Relaxed surfaces of SrBeSi (P63/mmc)

Miller indices refer to the conventional cell with roughly a = 4.0 Å, c = 9.1 Å. A slab's termination, or an adsorbate's site, needn't be the most stable one. Unless it was free, the lattice is the bulk crystal's, which may come from another functional.

A (10-12) slab (10 Be, 10 Si and 10 Sr atoms), relaxed in r2SCAN:
30
Lattice="4.0454 0 0 0 11.531 0 0 0 27.4572" pbc="T T F"
Si 2.023 4.726 7.914
Sr 0 7.11 7.942
Be 0 10.274 8.019
Sr 2.023 1.599 8.215
Si 2.023 9.777 8.516
Be 0 3.999 8.634
Be 2.023 8.321 10.435
Si 0 2.501 10.489
Sr 2.023 5.132 10.949
Sr 0 10.897 11.01
Be 2.023 1.847 11.427
Si 0 7.691 11.356
Be 0 6.268 13.217
Si 2.023 0.483 13.312
Sr 0 3.016 13.729
Sr 2.023 8.781 13.729
Si 2.023 5.548 14.145
Be 0 11.294 14.24
Be 2.023 4.184 16.03
Si 0 9.872 16.101
Sr 0 6.665 16.447
Sr 2.023 0.899 16.508
Si 0 3.53 16.968
Be 2.023 9.241 17.022
Be 0 2.032 18.824
Si 2.023 7.785 18.941
Sr 2.023 4.432 19.242
Be 0 7.289 19.439
Si 2.023 1.306 19.543
Sr 0 10.452 19.515

A (0001) slab (8 Be, 8 Si and 8 Sr atoms), relaxed in r2SCAN:
24
Lattice="4.0454 0 0 0 7.0069 0 0 0 33.716" pbc="T T F"
Sr 0 6.905 8.061
Si 2.023 1.207 9.89
Be 0 2.382 9.893
Be 2.023 5.769 10.045
Si 0 4.656 10.123
Sr 0 0.019 12.284
Sr 2.023 3.481 12.275
Be 2.023 1.164 14.573
Si 0 2.333 14.579
Be 0 4.673 14.559
Si 2.023 5.843 14.569
Sr 2.023 3.506 16.848
Sr 0 7.005 16.868
Si 2.023 1.171 19.137
Be 0 2.339 19.143
Si 0 4.667 19.147
Be 2.023 5.837 19.157
Sr 0 0.023 21.441
Sr 2.023 3.485 21.432
Si 2.023 5.855 23.593
Be 0 4.741 23.671
Be 2.023 1.121 23.823
Si 0 2.297 23.826
Sr 2.023 3.605 25.655

A (11-24) slab (14 Be, 14 Si and 14 Sr atoms), relaxed in r2SCAN:
42
Lattice="7.0069 0 0 0 12.2201 0 0 0 24.4952" pbc="T T F"
Sr 0.081 3.457 7.619
Sr 6.926 9.567 7.619
Si 1.119 0.471 7.794
Si 5.888 6.581 7.794
Be 6.072 0.122 8.125
Be 0.935 6.232 8.125
Sr 3.512 2.068 9.154
Si 2.43 5.13 9.234
Be 4.753 5.138 9.189
Sr 3.495 8.178 9.154
Be 2.254 11.248 9.189
Si 4.577 11.24 9.234
Be 1.199 3.792 10.69
Si 5.872 3.755 10.65
Si 1.135 9.865 10.65
Be 5.808 9.902 10.69
Sr 0.033 0.794 10.859
Sr 6.973 6.904 10.859
Si 2.402 2.469 12.248
Be 4.698 2.469 12.248
Sr 3.503 5.524 12.248
Be 2.309 8.579 12.248
Si 4.604 8.579 12.248
Sr 3.503 11.634 12.248
Sr 0.033 4.144 13.636
Sr 6.973 10.254 13.636
Be 1.199 1.146 13.806
Si 5.872 1.183 13.845
Si 1.135 7.293 13.845
Be 5.808 7.256 13.806
Sr 3.512 2.87 15.341
Be 2.254 5.91 15.306
Si 4.577 5.918 15.261
Sr 3.495 8.98 15.341
Si 2.43 12.028 15.261
Be 4.753 12.02 15.306
Be 6.072 4.816 16.37
Be 0.935 10.926 16.37
Si 1.119 4.467 16.701
Si 5.888 10.578 16.701
Sr 0.081 1.481 16.876
Sr 6.926 7.591 16.876

A (10-13) slab (20 Be, 20 Si and 20 Sr atoms), relaxed in r2SCAN:
60
Lattice="8.0908 0 0 2.0227 13.9404 0 0 0 26.9077" pbc="T T F"
Sr 8.094 0.195 7.75
Be 4.046 2.51 8.147
Be 8.092 3.151 8.178
Si 1.972 2.438 8.625
Si 6.121 2.434 8.623
Sr 2.015 5.798 8.932
Sr 6.07 5.782 8.934
Si 2.017 8.95 9.242
Si 6.07 8.889 9.265
Be 4.04 8.049 9.802
Be 8.094 8.058 9.823
Sr 4.086 11.238 9.901
Sr 8.047 11.244 9.901
Be 2.049 0.597 10.148
Be 6.043 0.598 10.148
Si 2.023 13.634 10.814
Si 6.068 13.741 10.948
Sr 4.044 3.009 11.24
Sr 8.092 3.007 11.254
Si 4.043 6.18 11.318
Si 8.093 6.186 11.337
Be 2.023 5.334 12.117
Be 6.067 5.341 12.118
Sr 2.023 8.651 12.327
Sr 6.068 8.663 12.336
Be 2.022 11.885 12.388
Be 6.069 11.936 12.437
Si 4.044 11.067 13.204
Si 8.092 11.068 13.209
Sr 2.023 0.367 13.454
Sr 6.068 0.367 13.454
Si 2.024 3.607 13.704
Si 6.067 3.606 13.698
Be 8.09 2.738 14.47
Be 4.046 2.789 14.519
Sr 4.045 6.023 14.581
Sr 8.091 6.011 14.572
Be 4.045 9.34 14.791
Be 8.092 9.333 14.79
Si 2.025 8.494 15.59
Si 6.066 8.488 15.571
Sr 2.024 11.665 15.668
Sr 6.067 11.667 15.654
Si 8.091 0.933 15.959
Si 4.045 1.04 16.094
Be 1.996 0.136 16.76
Be 6.093 0.136 16.76
Sr 1.982 3.436 17.007
Sr 6.112 3.43 17.006
Be 2.029 6.625 17.106
Be 6.065 6.616 17.085
Si 8.089 5.785 17.643
Si 4.051 5.724 17.666
Sr 4.054 8.876 17.976
Sr 8.089 8.892 17.974
Si 4.096 12.236 18.282
Si 8.038 12.24 18.285
Be 6.067 11.523 18.729
Be 2.022 12.164 18.76
Sr 4.043 0.539 19.158
